Relaxed point defects in As2O3 (Fd-3m)

Each is one defect in a periodic cell, named by the atoms that it adds and removes. Nearby atoms may have rearranged, and its site needn't be the most stable one. Unless it was free, the lattice is the bulk crystal's, which may come from another functional.

Os in place of one As atom (As31O48Os, charge -1), loosely relaxed in r2SCAN+rVV10:
80
Lattice="0 10.9246 0 -10.9246 0 0 0 0 10.9246" pbc="T T T"
As -10.914 2.515 0.084
As -3.051 5.614 0.165
As -5.23 8.031 0.19
As -8.396 0.349 0.343
O -1.33 9.449 0.515
O -6.954 4.206 0.596
O -0.768 1.326 1.182
O -9.965 3.42 1.31
O -4.225 4.895 1.339
O -2.19 6.736 1.29
O -6.055 6.922 1.346
O -4.037 8.758 1.33
O -9.566 10.414 1.358
O -7.834 1.553 1.622
O -1.58 3.994 2.079
O -6.725 9.691 2.223
As -10.57 0.595 2.507
As -5.324 5.746 2.497
As -2.898 7.925 2.454
As -0.27 5.049 2.701
Os -9.092 2.366 2.807
As -2.688 2.887 2.968
As -7.949 8.606 2.988
As -5.507 10.729 3.06
O -4.075 6.809 3.248
O -10.381 3.832 3.875
O -1.292 5.887 3.965
O -1.493 2.122 4.087
O -3.384 4.093 4.113
O -6.813 7.708 4.082
O -4.742 9.498 4.14
O -8.666 9.779 4.15
O -6.551 0.564 4.276
O -8.563 1.993 4.492
O -9.511 6.803 4.79
O -4.044 1.376 4.972
As -0.296 2.846 5.223
As -2.481 5.265 5.152
As -5.628 8.38 5.28
As -7.844 10.859 5.363
As -8.374 5.643 5.581
As -10.664 7.951 5.571
As -2.889 0.22 5.727
As -5.243 2.491 5.744
O -1.346 4.104 5.952
O -6.709 9.513 6.108
O -9.558 4.847 6.69
O -0.551 6.793 6.696
O -9.538 8.714 6.748
O -7.607 6.764 6.764
O -5.985 1.342 6.923
O -2.114 1.39 6.874
O -4.085 3.289 6.899
O -4.023 10.353 6.884
O -1.329 9.509 7.552
O -6.847 4.042 7.659
As -10.707 5.63 7.849
As -8.393 7.931 7.899
As -5.185 0.176 8.041
As -2.93 2.513 8.039
As -5.723 5.221 8.431
As -2.491 8.374 8.354
As -0.168 10.641 8.359
As -8.011 2.906 8.457
O -9.566 6.772 8.651
O -4.049 1.345 8.83
O -1.325 0.478 9.498
O -8.829 4.118 9.514
O -6.899 6.049 9.524
O -1.338 7.555 9.477
O -10.314 9.479 9.491
O -3.256 9.508 9.522
O -4.961 4.11 9.638
O -6.878 2.192 9.665
O -4.144 6.825 10.318
O -9.564 1.449 10.404
As -0.181 8.335 10.636
As -8.095 5.293 10.663
As -2.443 10.65 10.697
As -5.791 3.024 10.835

Os in place of one As atom (As31O48Os, charge +1), loosely relaxed in r2SCAN+rVV10:
80
Lattice="0 10.9246 0 -10.9246 0 0 0 0 10.9246" pbc="T T T"
As -5.253 8.025 0.15
As -3.059 5.617 0.15
As -8.33 0.325 0.407
O -6.938 4.197 0.54
O -1.298 9.401 0.603
O -0.748 1.236 1.297
O -4.239 4.897 1.309
O -2.221 6.741 1.307
O -6.079 6.927 1.302
O -4.047 8.77 1.293
O -9.76 3.591 1.384
O -9.543 10.472 1.485
O -7.847 1.621 1.552
O -1.553 4.035 2.072
O -6.781 9.692 2.21
As -5.372 5.725 2.446
As -2.953 7.922 2.475
As -10.572 0.552 2.569
Os -9.112 2.599 2.655
As -0.386 5.221 2.738
As -2.67 2.921 2.954
As -7.962 8.545 2.968
As -5.546 10.728 3.039
O -4.151 6.81 3.23
O -10.431 3.987 3.87
O -1.414 5.987 3.998
O -1.449 2.165 4.067
O -3.408 4.094 4.098
O -6.819 7.67 4.06
O -4.784 9.49 4.11
O -8.519 2.32 4.236
O -8.669 9.699 4.17
O -6.618 0.542 4.258
O -9.557 6.87 4.804
O -4.031 1.349 4.975
As -0.303 2.96 5.216
As -2.581 5.279 5.173
As -5.609 8.33 5.227
As -7.798 10.72 5.393
As -8.427 5.669 5.549
As -10.671 8.016 5.632
As -5.245 2.459 5.738
As -2.851 0.233 5.751
O -1.391 4.158 5.952
O -6.704 9.471 6.102
O -9.607 4.865 6.656
O -7.626 6.758 6.738
O -0.572 6.856 6.747
O -9.527 8.745 6.836
O -5.958 1.297 6.926
O -2.085 1.416 6.896
O -4.092 3.287 6.877
O -3.97 10.345 6.913
O -6.839 4.012 7.603
O -1.271 9.578 7.692
As -10.728 5.635 7.847
As -8.362 7.878 7.939
As -2.932 2.553 8.027
As -5.138 0.174 8.071
As -7.992 2.884 8.409
As -5.716 5.201 8.368
As -2.444 8.381 8.386
As -10.918 10.549 8.43
O -9.565 6.743 8.672
O -4.003 1.354 8.845
O -8.827 4.068 9.48
O -6.897 6.027 9.457
O -1.332 7.533 9.519
O -6.88 2.159 9.638
O -4.955 4.097 9.581
O -10.257 9.415 9.628
O -3.184 9.552 9.556
O -1.143 0.533 9.725
O -4.135 6.843 10.291
O -9.572 1.307 10.371
As -8.09 5.276 10.599
As -0.236 1.985 10.671
As -0.183 8.23 10.71
As -5.771 3.013 10.784
As -2.487 10.535 10.853

Os in place of one As atom (As31O48Os, charge +3), loosely relaxed in r2SCAN+rVV10:
80
Lattice="0 10.9246 0 -10.9246 0 0 0 0 10.9246" pbc="T T T"
As -8.525 0.151 0.069
As -3.019 5.57 0.21
As -5.265 7.945 0.274
As -10.587 2.603 0.365
O -1.369 9.631 0.516
O -6.728 4.058 0.656
O -7.522 1.126 1.329
O -0.622 1.397 1.34
O -9.607 10.366 1.311
O -6.014 6.799 1.447
O -4.065 8.726 1.403
O -4.069 4.878 1.467
O -9.416 3.047 1.606
O -2.083 6.702 1.563
O -6.866 9.44 2.143
O -1.293 4.129 2.227
As -10.904 0.097 2.357
As -0.683 5.75 2.538
As -5.248 5.675 2.618
As -3.002 8.046 2.639
Os -8.234 2.047 2.796
As -5.795 10.697 2.809
As -2.572 3.035 2.946
As -7.973 8.25 2.969
O -9.692 1.063 3.437
O -4.092 6.859 3.393
O -7.615 3.382 3.615
O -7.137 0.633 3.881
O -8.837 9.412 4.048
O -1.433 2.149 4.062
O -3.3 4.179 4.119
O -1.333 6.1 4.134
O -5.002 9.717 4.1
O -6.783 7.616 4.161
O -4.29 1.527 4.813
O -9.486 6.755 4.936
As -8.239 10.617 5.211
As -2.495 5.288 5.287
As -5.722 8.518 5.294
As -3.204 0.275 5.464
As -0.769 2.467 5.665
As -5.38 2.697 5.701
As -10.674 7.913 5.653
As -8.303 5.701 5.803
O -1.306 4.11 5.998
O -6.902 9.707 5.959
O -2.211 1.579 6.594
O -6.139 1.508 6.806
O -4.148 3.434 6.813
O -0.536 6.797 6.832
O -9.545 8.792 6.779
O -4.184 10.511 6.756
O -9.465 4.915 6.936
O -7.561 6.925 6.915
O -1.409 9.589 7.563
O -6.791 4.183 7.717
As -5.356 0.339 7.926
As -3.059 2.667 7.999
As -10.654 5.709 8.033
As -8.424 8.07 8.014
As -0.274 10.75 8.333
As -2.54 8.438 8.371
As -7.969 3.032 8.474
As -5.655 5.334 8.499
O -4.115 1.429 8.675
O -9.561 6.922 8.806
O -1.423 0.628 9.467
O -1.39 7.669 9.538
O -10.372 9.644 9.505
O -3.339 9.583 9.519
O -6.781 2.193 9.572
O -4.803 4.136 9.613
O -8.709 4.14 9.689
O -6.761 6.068 9.716
O -9.566 1.428 10.353
O -4.043 6.827 10.456
As -0.223 8.464 10.638
As -2.552 10.758 10.634
As -5.616 2.932 10.731
As -7.894 5.237 10.86

Os in place of one As atom (As31O48Os, charge -3), loosely relaxed in r2SCAN+rVV10:
80
Lattice="0 10.9246 0 -10.9246 0 0 0 0 10.9246" pbc="T T T"
As -10.857 2.573 0
As -3.056 5.679 0.173
As -5.277 8.061 0.192
As -8.407 0.384 0.503
O -1.348 9.523 0.491
O -6.92 4.167 0.583
O -0.855 1.39 1.005
O -9.962 3.451 1.253
O -4.249 4.942 1.317
O -2.238 6.819 1.302
O -6.103 6.928 1.322
O -4.092 8.8 1.321
O -9.718 10.426 1.327
O -7.986 1.435 1.858
O -1.648 4.118 2.056
O -6.723 9.644 2.297
As -10.795 0.593 2.45
As -5.355 5.771 2.487
As -2.973 7.986 2.484
As -0.395 5.235 2.689
Os -9.427 2.398 2.916
As -2.788 2.997 2.913
As -7.991 8.653 3.112
As -5.489 10.686 3.121
O -4.142 6.852 3.222
O -10.428 4.033 3.815
O -1.638 2.143 3.961
O -1.373 6.003 3.986
O -3.45 4.167 4.102
O -8.744 9.9 4.149
O -6.885 7.773 4.232
O -4.716 9.471 4.202
O -6.494 0.536 4.332
O -8.649 1.745 4.748
O -9.518 6.797 4.803
As -0.146 2.642 4.894
O -4.036 1.35 4.954
As -8.009 0.236 5.31
As -2.462 5.217 5.256
As -5.562 8.31 5.424
As -8.37 5.626 5.552
As -10.642 7.952 5.606
As -2.844 0.207 5.653
As -5.232 2.439 5.741
O -1.334 4.073 5.891
O -6.447 9.31 6.484
O -9.514 4.814 6.676
O -0.512 6.788 6.729
O -2.059 1.345 6.807
O -7.564 6.681 6.76
O -9.47 8.687 6.752
O -3.908 10.305 6.836
O -5.939 1.293 6.937
O -4.065 3.247 6.879
O -1.252 9.458 7.533
O -6.802 3.977 7.656
As -10.652 5.594 7.838
As -8.298 7.907 7.869
As -5.135 0.059 7.966
As -2.869 2.456 7.977
As -0.108 10.62 8.321
As -5.693 5.178 8.404
As -2.436 8.358 8.356
As -7.96 2.833 8.467
O -9.505 6.738 8.63
O -3.982 1.283 8.761
O -1.288 0.486 9.404
O -8.776 4.08 9.482
O -6.858 6.002 9.51
O -1.297 7.579 9.524
O -10.277 9.49 9.495
O -3.212 9.516 9.481
O -4.913 4.096 9.63
O -6.811 2.16 9.677
O -4.169 6.871 10.318
O -9.514 1.463 10.394
As -8.066 5.251 10.643
As -2.423 10.729 10.623
As -0.158 8.409 10.682
As -5.729 3.008 10.825

Os in place of one As atom (As31O48Os, charge -2, atomic moments summing to 1 μB), loosely relaxed in r2SCAN+rVV10:
80
Lattice="0 10.9246 0 -10.9246 0 0 0 0 10.9246" pbc="T T T"
As -3.015 5.647 0.204
As -5.229 8.04 0.191
As -8.389 0.361 0.318
O -1.328 9.508 0.494
O -6.928 4.2 0.608
O -0.784 1.383 1.058
O -9.918 3.458 1.207
O -2.178 6.786 1.329
O -6.052 6.928 1.343
O -4.048 8.786 1.328
O -9.631 10.423 1.258
O -4.201 4.918 1.364
O -7.865 1.511 1.584
O -1.579 4.035 2.099
O -6.749 9.68 2.262
As -10.645 0.593 2.419
As -5.318 5.771 2.507
As -2.922 7.978 2.476
Os -9.214 2.363 2.753
As -0.27 5.062 2.76
As -2.72 2.933 2.957
As -7.996 8.652 3.067
As -5.539 10.736 3.1
O -4.082 6.843 3.249
O -10.408 3.802 3.905
O -1.299 5.901 4.008
O -1.55 2.137 4.069
O -3.41 4.131 4.119
O -8.769 9.895 4.108
O -6.895 7.793 4.2
O -4.769 9.533 4.191
O -6.584 0.604 4.285
O -8.803 1.723 4.605
O -9.533 6.76 4.81
O -4.059 1.375 4.955
As -0.358 2.81 5.243
As -2.5 5.271 5.187
As -8.082 0.245 5.252
As -5.606 8.367 5.402
As -8.374 5.616 5.584
As -10.658 7.93 5.604
As -2.889 0.207 5.665
As -5.254 2.466 5.757
O -1.382 4.097 5.968
O -6.53 9.383 6.42
O -9.54 4.821 6.714
O -0.524 6.775 6.746
O -9.492 8.694 6.731
O -2.104 1.372 6.819
O -7.573 6.705 6.759
O -3.959 10.312 6.838
O -5.982 1.309 6.921
O -4.082 3.256 6.903
O -1.291 9.461 7.531
O -6.797 4.012 7.662
As -8.295 7.952 7.85
As -5.213 0.051 7.947
As -10.64 5.637 7.905
As -2.94 2.434 8.04
As -0.149 10.632 8.309
As -5.671 5.181 8.438
As -2.445 8.338 8.363
As -7.976 2.886 8.461
O -9.488 6.786 8.648
O -4.053 1.252 8.775
O -1.322 0.482 9.42
O -8.78 4.126 9.493
O -6.836 6.028 9.527
O -1.288 7.567 9.516
O -10.292 9.506 9.468
O -3.228 9.487 9.499
O -6.852 2.18 9.673
O -4.926 4.076 9.662
O -9.545 1.46 10.307
O -4.12 6.837 10.344
As -2.439 10.689 10.637
As -8.055 5.291 10.655
As -0.141 8.404 10.659
As -10.863 2.559 10.909
As -5.779 2.998 10.855

Os in place of one As atom (As31O48Os, atomic moments summing to 0.9 μB), loosely relaxed in r2SCAN+rVV10:
80
Lattice="0 10.9246 0 -10.9246 0 0 0 0 10.9246" pbc="T T T"
As -10.882 2.497 0.072
As -3.05 5.617 0.161
As -5.238 8.029 0.176
As -8.376 0.344 0.355
O -1.325 9.456 0.53
O -6.959 4.204 0.6
O -0.701 1.339 1.255
O -9.911 3.428 1.288
O -4.224 4.897 1.334
O -2.199 6.74 1.299
O -6.061 6.919 1.334
O -4.05 8.76 1.322
O -9.555 10.462 1.431
O -7.825 1.588 1.602
O -1.581 4.016 2.075
O -6.749 9.673 2.208
As -10.586 0.569 2.537
As -5.334 5.739 2.486
As -2.914 7.935 2.455
Os -9.054 2.467 2.749
As -0.341 5.138 2.724
As -2.694 2.904 2.962
As -7.938 8.539 2.961
As -5.537 10.721 3.048
O -4.096 6.816 3.246
O -10.418 3.899 3.851
O -1.352 5.94 3.983
O -1.485 2.139 4.073
O -3.403 4.096 4.108
O -6.795 7.661 4.06
O -4.762 9.494 4.126
O -8.661 9.682 4.154
O -6.618 0.531 4.259
O -8.648 2.136 4.406
O -9.526 6.802 4.793
O -4.062 1.362 4.972
As -0.318 2.902 5.216
As -2.537 5.275 5.162
As -5.598 8.331 5.234
As -7.81 10.708 5.384
As -8.396 5.632 5.581
As -10.661 7.964 5.584
As -2.892 0.218 5.733
As -5.259 2.473 5.756
O -1.378 4.132 5.949
O -6.702 9.457 6.1
O -9.582 4.843 6.691
O -0.555 6.811 6.709
O -7.612 6.747 6.757
O -9.517 8.711 6.76
O -5.991 1.308 6.929
O -2.121 1.396 6.874
O -4.101 3.279 6.899
O -4.021 10.343 6.888
O -1.317 9.525 7.581
O -6.847 4.027 7.657
As -10.724 5.634 7.856
As -8.383 7.905 7.913
As -2.936 2.517 8.041
As -5.173 0.164 8.061
As -5.72 5.21 8.422
As -2.481 8.374 8.354
As -0.157 10.649 8.387
As -8.005 2.898 8.459
O -9.568 6.761 8.659
O -4.045 1.341 8.837
O -1.308 0.493 9.543
O -8.834 4.101 9.522
O -6.897 6.041 9.512
O -1.335 7.56 9.488
O -10.305 9.487 9.526
O -3.251 9.51 9.525
O -4.962 4.104 9.634
O -6.883 2.178 9.679
O -4.142 6.827 10.314
O -9.552 1.423 10.416
As -8.091 5.298 10.652
As -0.181 8.325 10.651
As -2.457 10.637 10.703
As -5.786 3.026 10.835

Os in place of one As atom (As31O48Os, charge +2, atomic moments summing to 0.9 μB), loosely relaxed in r2SCAN+rVV10:
80
Lattice="0 10.9246 0 -10.9246 0 0 0 0 10.9246" pbc="T T T"
As -8.461 0.171 0.101
As -3.025 5.563 0.217
As -5.265 7.941 0.286
As -10.581 2.631 0.365
O -1.394 9.601 0.501
O -6.73 4.05 0.643
O -7.461 1.144 1.295
O -9.579 10.389 1.341
O -0.588 1.41 1.375
O -4.054 8.716 1.402
O -4.078 4.873 1.47
O -6.017 6.797 1.451
O -9.446 3.181 1.566
O -2.08 6.692 1.564
O -1.325 4.123 2.222
O -6.846 9.449 2.157
As -10.868 0.121 2.422
As -0.674 5.726 2.534
As -5.26 5.669 2.622
As -3.002 8.039 2.644
Os -8.279 2.057 2.749
As -5.809 10.738 2.83
As -2.583 3.017 2.94
As -7.967 8.281 2.98
O -4.088 6.848 3.392
O -9.722 1.081 3.489
O -7.698 3.469 3.575
O -7.093 0.647 3.924
O -1.453 2.144 4.066
O -3.305 4.167 4.12
O -1.333 6.083 4.129
O -8.817 9.429 4.073
O -4.982 9.722 4.102
O -6.776 7.619 4.162
O -4.278 1.529 4.804
O -9.495 6.751 4.94
As -8.19 10.673 5.192
As -2.498 5.279 5.283
As -5.715 8.529 5.287
As -3.205 0.267 5.449
As -0.763 2.456 5.659
As -5.381 2.703 5.681
As -10.674 7.916 5.659
As -8.306 5.688 5.79
O -1.31 4.101 5.993
O -6.888 9.706 5.973
O -2.203 1.571 6.593
O -6.131 1.507 6.788
O -4.139 3.427 6.804
O -0.544 6.784 6.826
O -9.563 8.771 6.805
O -4.171 10.512 6.753
O -9.478 4.901 6.92
O -7.58 6.907 6.922
O -1.417 9.587 7.562
O -6.795 4.176 7.708
As -5.353 0.342 7.911
As -3.054 2.667 7.992
As -10.667 5.686 8.024
As -8.434 8.05 8.024
As -0.267 10.74 8.34
As -2.546 8.431 8.366
As -7.972 3.017 8.465
As -5.666 5.328 8.502
O -4.106 1.425 8.664
O -9.573 6.89 8.807
O -1.43 0.61 9.464
O -6.768 2.19 9.547
O -1.399 7.658 9.532
O -10.391 9.618 9.498
O -3.348 9.579 9.511
O -4.809 4.129 9.608
O -8.707 4.135 9.667
O -6.772 6.056 9.717
O -9.534 1.435 10.38
O -4.044 6.824 10.462
As -0.228 8.456 10.644
As -2.554 10.749 10.639
As -5.623 2.92 10.728
As -7.913 5.215 10.866

Os in place of one As atom (As31O48Os, charge +3), relaxed in HSE06:
80
Lattice="0 10.9246 0 -10.9246 0 0 0 0 10.9246" pbc="T T T"
As -8.514 0.145 0.087
As -3.025 5.571 0.221
As -5.249 7.945 0.272
As -10.584 2.585 0.366
O -1.366 9.613 0.525
O -6.744 4.06 0.628
O -7.537 1.136 1.34
O -9.598 10.375 1.33
O -0.599 1.389 1.355
O -6.004 6.81 1.437
O -4.055 8.715 1.401
O -4.084 4.886 1.461
O -9.411 3.019 1.609
O -2.099 6.684 1.57
O -6.866 9.455 2.145
O -1.312 4.13 2.208
As -10.883 0.103 2.381
As -0.692 5.745 2.524
As -5.256 5.684 2.603
As -3.006 8.031 2.634
Os -8.23 2.059 2.799
As -5.8 10.701 2.813
As -2.565 3.03 2.946
As -7.969 8.272 2.968
O -9.682 1.084 3.432
O -4.098 6.856 3.377
O -7.617 3.388 3.606
O -7.142 0.634 3.87
O -1.429 2.168 4.072
O -3.284 4.173 4.113
O -1.339 6.079 4.118
O -6.785 7.638 4.149
O -8.822 9.427 4.052
O -5.01 9.73 4.095
O -4.276 1.536 4.835
O -9.506 6.772 4.935
As -8.22 10.628 5.202
As -2.497 5.289 5.276
As -5.727 8.533 5.276
As -3.186 0.297 5.48
As -0.77 2.48 5.675
As -5.367 2.696 5.714
As -10.68 7.924 5.663
As -8.333 5.705 5.783
O -1.328 4.111 6.004
O -6.896 9.717 5.95
O -2.208 1.597 6.595
O -6.104 1.503 6.814
O -4.142 3.433 6.819
O -0.542 6.804 6.827
O -9.556 8.779 6.792
O -4.155 10.524 6.764
O -9.494 4.921 6.906
O -7.594 6.912 6.898
O -1.401 9.591 7.595
O -6.807 4.173 7.715
As -5.324 0.341 7.93
As -3.052 2.676 7.997
As -10.668 5.706 8.013
As -8.435 8.049 8.007
As -2.53 8.441 8.387
As -0.262 10.738 8.361
As -7.972 3.023 8.469
As -5.674 5.322 8.489
O -4.091 1.434 8.67
O -9.569 6.901 8.784
O -1.408 0.606 9.491
O -1.386 7.673 9.547
O -10.373 9.63 9.525
O -3.322 9.581 9.533
O -6.79 2.195 9.566
O -4.832 4.132 9.597
O -8.713 4.126 9.678
O -6.778 6.051 9.698
O -9.562 1.41 10.374
O -4.039 6.824 10.464
As -2.537 10.745 10.65
As -5.63 2.939 10.715
As -0.223 8.458 10.65
As -7.907 5.232 10.837

Os in place of one As atom (As31O48Os, charge +2, atomic moments summing to 0.9 μB), relaxed in HSE06:
80
Lattice="0 10.9246 0 -10.9246 0 0 0 0 10.9246" pbc="T T T"
As -8.462 0.173 0.132
As -3.038 5.563 0.224
As -5.262 7.939 0.284
As -10.571 2.609 0.381
O -1.384 9.586 0.514
O -6.741 4.056 0.611
O -7.466 1.151 1.309
O -0.581 1.402 1.386
O -6.013 6.803 1.445
O -4.055 8.703 1.399
O -9.572 10.396 1.368
O -4.097 4.878 1.463
O -9.443 3.159 1.581
O -2.104 6.673 1.565
O -1.344 4.123 2.198
O -6.847 9.463 2.163
As -10.854 0.133 2.439
As -0.691 5.72 2.513
As -5.27 5.673 2.612
As -3.009 8.022 2.633
Os -8.276 2.062 2.768
As -5.812 10.742 2.837
As -2.578 3.016 2.939
As -7.968 8.304 2.982
O -4.098 6.844 3.374
O -9.728 1.096 3.504
O -7.671 3.447 3.587
O -7.096 0.64 3.921
O -1.453 2.16 4.072
O -3.293 4.166 4.109
O -1.335 6.063 4.109
O -8.802 9.445 4.081
O -4.99 9.733 4.101
O -6.777 7.649 4.155
O -4.271 1.539 4.824
O -9.502 6.77 4.931
As -8.176 10.683 5.193
As -2.495 5.277 5.265
As -5.716 8.545 5.28
As -3.193 0.292 5.461
As -0.768 2.468 5.661
As -5.371 2.707 5.692
As -10.672 7.922 5.662
As -8.323 5.697 5.769
O -1.328 4.101 5.995
O -6.882 9.717 5.969
O -2.204 1.588 6.588
O -6.1 1.51 6.797
O -4.134 3.43 6.808
O -0.542 6.79 6.815
O -9.569 8.762 6.811
O -4.152 10.527 6.756
O -9.495 4.909 6.885
O -7.601 6.9 6.904
O -1.404 9.583 7.592
O -6.807 4.171 7.706
As -5.328 0.347 7.914
As -3.048 2.672 7.984
As -10.669 5.685 7.996
As -8.442 8.033 8.014
As -2.532 8.433 8.386
As -0.256 10.723 8.366
As -7.972 3.013 8.459
As -5.683 5.321 8.494
O -4.089 1.432 8.657
O -9.577 6.874 8.782
O -1.411 0.589 9.486
O -6.777 2.192 9.54
O -1.393 7.657 9.544
O -10.385 9.602 9.517
O -3.327 9.575 9.527
O -4.834 4.128 9.592
O -8.711 4.123 9.654
O -6.789 6.044 9.7
O -9.534 1.42 10.4
O -4.053 6.817 10.47
As -5.637 2.928 10.711
As -0.228 8.448 10.653
As -2.532 10.734 10.651
As -7.924 5.209 10.842

Os in place of one As atom (As31O48Os, charge +1), loosely relaxed in HSE06:
80
Lattice="0 10.9246 0 -10.9246 0 0 0 0 10.9246" pbc="T T T"
As -3.047 5.627 0.174
As -5.244 8.009 0.176
As -8.351 0.338 0.406
O -6.924 4.191 0.539
O -1.305 9.406 0.595
O -0.752 1.234 1.294
O -4.217 4.903 1.326
O -2.216 6.748 1.324
O -6.058 6.91 1.324
O -4.048 8.758 1.311
O -9.806 3.571 1.362
O -7.874 1.626 1.539
O -9.557 10.487 1.483
O -1.564 4.04 2.088
O -6.786 9.681 2.203
As -5.344 5.72 2.462
As -2.953 7.92 2.483
As -10.59 0.54 2.564
Os -9.121 2.611 2.641
As -0.388 5.21 2.742
As -2.669 2.922 2.957
As -7.961 8.543 2.968
As -5.558 10.713 3.029
O -4.135 6.808 3.243
O -10.441 3.972 3.852
O -1.399 5.972 4.006
O -1.441 2.168 4.054
O -3.383 4.091 4.106
O -6.824 7.674 4.056
O -4.8 9.487 4.1
O -6.626 0.528 4.239
O -8.512 2.343 4.214
O -8.669 9.694 4.157
O -9.554 6.862 4.833
O -4.038 1.346 4.965
As -0.298 2.952 5.2
As -2.561 5.27 5.179
As -5.621 8.335 5.216
As -7.8 10.712 5.368
As -8.419 5.676 5.573
As -10.668 8.004 5.645
As -2.867 0.233 5.74
As -5.241 2.455 5.728
O -1.376 4.144 5.94
O -6.714 9.474 6.077
O -9.594 4.88 6.676
O -7.63 6.769 6.753
O -0.558 6.85 6.762
O -9.53 8.738 6.839
O -5.958 1.301 6.908
O -2.105 1.409 6.878
O -4.092 3.278 6.861
O -3.984 10.351 6.893
O -6.828 4.026 7.618
O -1.28 9.582 7.699
As -10.714 5.64 7.861
As -8.369 7.887 7.942
As -5.142 0.18 8.045
As -2.941 2.542 8.005
As -7.976 2.9 8.413
As -5.706 5.204 8.382
As -2.447 8.392 8.394
As -0.013 10.557 8.439
O -9.56 6.753 8.675
O -4.013 1.354 8.813
O -8.799 4.076 9.486
O -6.879 6.022 9.473
O -1.339 7.557 9.527
O -6.872 2.169 9.634
O -4.953 4.094 9.582
O -10.28 9.422 9.625
O -3.178 9.56 9.558
O -1.147 0.529 9.734
O -4.125 6.84 10.322
O -9.589 1.299 10.368
As -8.067 5.273 10.604
As -0.242 1.986 10.677
As -0.191 8.243 10.71
As -5.765 3.016 10.776
As -2.48 10.543 10.845

Os in place of one As atom (As31O48Os, atomic moments summing to 0.9 μB), relaxed in HSE06:
80
Lattice="0 10.9246 0 -10.9246 0 0 0 0 10.9246" pbc="T T T"
As -10.876 2.503 0.082
As -3.037 5.629 0.182
As -5.233 8.01 0.191
As -8.392 0.371 0.369
O -1.336 9.478 0.542
O -6.934 4.189 0.575
O -0.698 1.36 1.263
O -9.915 3.436 1.287
O -4.204 4.902 1.342
O -2.202 6.751 1.319
O -6.047 6.9 1.342
O -4.06 8.746 1.337
O -9.566 10.488 1.438
O -7.835 1.594 1.601
O -1.578 4.028 2.089
O -6.762 9.65 2.202
As -10.597 0.578 2.532
As -5.317 5.729 2.488
As -2.928 7.933 2.467
Os -9.054 2.483 2.748
As -0.341 5.141 2.736
As -2.684 2.91 2.957
As -7.938 8.516 2.957
As -5.557 10.701 3.032
O -4.097 6.81 3.254
O -10.427 3.894 3.841
O -1.347 5.932 3.993
O -1.476 2.149 4.062
O -3.379 4.094 4.106
O -6.797 7.652 4.055
O -4.786 9.484 4.11
O -8.657 9.651 4.144
O -6.632 0.502 4.24
O -8.671 2.135 4.406
O -9.529 6.803 4.816
O -4.07 1.354 4.958
As -0.312 2.899 5.204
As -2.527 5.266 5.166
As -5.605 8.326 5.221
As -7.817 10.686 5.362
As -8.399 5.643 5.596
As -10.658 7.96 5.603
As -2.906 0.216 5.719
As -5.255 2.464 5.743
O -1.367 4.124 5.935
O -6.71 9.45 6.073
O -9.577 4.859 6.703
O -0.544 6.812 6.726
O -7.62 6.753 6.765
O -9.519 8.706 6.772
O -5.989 1.306 6.908
O -2.136 1.388 6.852
O -4.1 3.265 6.877
O -4.031 10.348 6.869
O -1.324 9.531 7.61
O -6.838 4.032 7.655
As -10.711 5.643 7.865
As -8.387 7.905 7.916
As -5.175 0.168 8.036
As -2.941 2.505 8.015
As -5.711 5.206 8.417
As -2.478 8.386 8.381
As -0.172 10.656 8.405
As -7.992 2.906 8.45
O -9.562 6.767 8.663
O -4.05 1.339 8.803
O -8.803 4.099 9.522
O -6.877 6.027 9.512
O -1.336 7.588 9.514
O -10.324 9.506 9.546
O -3.251 9.52 9.54
O -1.321 0.498 9.551
O -4.957 4.097 9.616
O -6.872 2.182 9.66
O -4.132 6.823 10.337
O -9.561 1.432 10.421
As -8.063 5.287 10.647
As -0.192 8.354 10.672
As -2.464 10.648 10.708
As -5.771 3.018 10.808

Os in place of one As atom (As31O48Os, charge -1), loosely relaxed in HSE06:
80
Lattice="0 10.9246 0 -10.9246 0 0 0 0 10.9246" pbc="T T T"
As -10.903 2.522 0.079
As -3.023 5.629 0.203
As -5.226 8.008 0.212
As -8.411 0.369 0.334
O -1.345 9.483 0.532
O -6.91 4.173 0.573
O -0.761 1.34 1.181
O -9.971 3.429 1.297
O -2.19 6.756 1.329
O -9.591 10.436 1.339
O -4.192 4.901 1.36
O -6.034 6.89 1.358
O -4.051 8.743 1.352
O -7.838 1.534 1.601
O -1.57 4.005 2.102
O -6.757 9.672 2.205
As -10.612 0.562 2.476
As -5.3 5.73 2.511
As -2.917 7.932 2.483
As -0.267 5.052 2.727
Os -9.115 2.342 2.777
As -2.666 2.885 2.975
As -7.967 8.591 2.979
As -5.551 10.728 3.027
O -4.079 6.808 3.269
O -10.376 3.821 3.861
O -1.278 5.878 3.988
O -1.469 2.123 4.084
O -3.345 4.085 4.124
O -6.829 7.705 4.066
O -4.786 9.507 4.105
O -8.683 9.759 4.126
O -6.589 0.565 4.234
O -8.737 1.862 4.5
O -9.516 6.813 4.825
O -4.051 1.366 4.95
As -0.268 2.836 5.215
As -2.454 5.245 5.172
As -5.65 8.394 5.249
As -7.877 10.86 5.321
As -8.371 5.666 5.6
As -10.663 7.954 5.6
As -2.906 0.214 5.711
As -5.233 2.486 5.722
O -1.319 4.089 5.948
O -6.737 9.526 6.05
O -9.539 4.876 6.714
O -0.534 6.8 6.73
O -7.608 6.788 6.772
O -9.539 8.719 6.766
O -5.978 1.346 6.893
O -2.134 1.374 6.854
O -4.078 3.274 6.871
O -4.04 10.355 6.857
O -1.336 9.518 7.6
O -6.825 4.058 7.655
As -10.681 5.647 7.871
As -8.389 7.946 7.903
As -5.195 0.181 8.007
As -2.935 2.498 8.012
As -7.987 2.925 8.441
As -5.697 5.22 8.43
As -2.483 8.382 8.395
As -0.185 10.657 8.385
O -9.545 6.791 8.661
O -4.06 1.339 8.789
O -1.342 0.494 9.513
O -8.784 4.12 9.517
O -6.86 6.033 9.534
O -1.33 7.594 9.524
O -10.334 9.512 9.522
O -3.256 9.519 9.544
O -6.857 2.191 9.632
O -4.941 4.097 9.616
O -9.572 1.458 10.392
O -4.123 6.82 10.355
As -8.045 5.277 10.668
As -0.182 8.376 10.676
As -2.457 10.665 10.702
As -5.76 3.002 10.794
